Trigonal TlCu3O2 from first principles

This crystal was derived from RbCu3O2 (P-3m1; itself a constructed crystal) by replacing Rb by Tl.

Structure relaxed by HSE06 in the program VASP. Relaxed separately: r2SCAN (VASP) and the machine-learned potential MACE-MPA-0.

Computing times, on virtual CPUs of a shared Intel Xeon server
Method | k-points | One run
HSE06 (VASP) | 4×4×4 | 6.1 min on 16 CPUs
r2SCAN (VASP) | 6×6×5 | 3.2 min on 1 CPU
LAK (VASP) | 6×6×5 | 4.9 min on 1 CPU
TASK (VASP) | 6×6×5 | 3.7 min on 1 CPU
PBE0-1/3 (VASP) | 3×3×3 | 6.5 min on 2 CPUs
MACE-MPA-0 | n/a | under 1 s on 1 CPU
One run is the wall time to compute the 6-atom cell from scratch, at fixed geometry with those k-points, plus any analysis of its bands, orbitals and charges, which differs between methods. Semilocal runs correct the energies, forces and stresses of HSE06 (VASP) for a coarse k-mesh, and a single run's time leaves them out.

The cell's proportions changed by 52% as it relaxed. Relaxed with PBEsol (GPAW) in place of PBEsol (VASP), this cell has proportions that differ by 2%, so its geometry is uncertain. Spin-orbit coupling is left out of the properties listed below, though the crystal holds Tl. The HSE06 k-mesh is coarse, which can put its gap about 0.05 eV off.

The crystal is trigonal (P-3m1). Its primitive cell in fractional coordinates:
a, b, c = 5.433, 5.433, 4.194 Å; α, β, γ = 90°, 90°, 120°
O 0.3333 0.6667 0.2775
O 0.6667 0.3333 0.7225
Cu 0.5 0 0.5
Cu 0 0.5 0.5
Cu 0.5 0.5 0.5
Tl 0 0 0

At 0 K, PBEsol in the program VASP finds no imaginary vibration at the zone centre, though r2SCAN finds a vibration that is very soft or unstable.

Band gap (eV): HSE06 gives 1.49, r2SCAN gives 0.48
Formation energy (eV/atom): HSE06 gives −0.488, r2SCAN gives −0.521, MACE-MPA-0 gives −0.535
Volume per atom (Å³): HSE06 gives 17.87, r2SCAN gives 15.91, MACE-MPA-0 gives 17.59
Bulk modulus (GPa): MACE-MPA-0 gives 24
Harmonic-mean electron mass (m_e): r2SCAN gives 0.466

In HSE06 the gap is indirect; the valence edge is mainly Cu d. In GPAW, PBEsol gives a band gap of 0.12 eV (while in VASP it gives 0.21 eV) and a formation energy of −0.379 eV/atom (while in VASP it gives −0.432 eV/atom). PBE0-1/3 typically makes a semiconductor's gap 1.1 eV too wide. The hybrid PBE0-1/3 in the program VASP disagrees on the band gap, giving 2.57 eV. Local-orbital AM05 in the program SIESTA has no result, as it relaxes the crystal to another structure.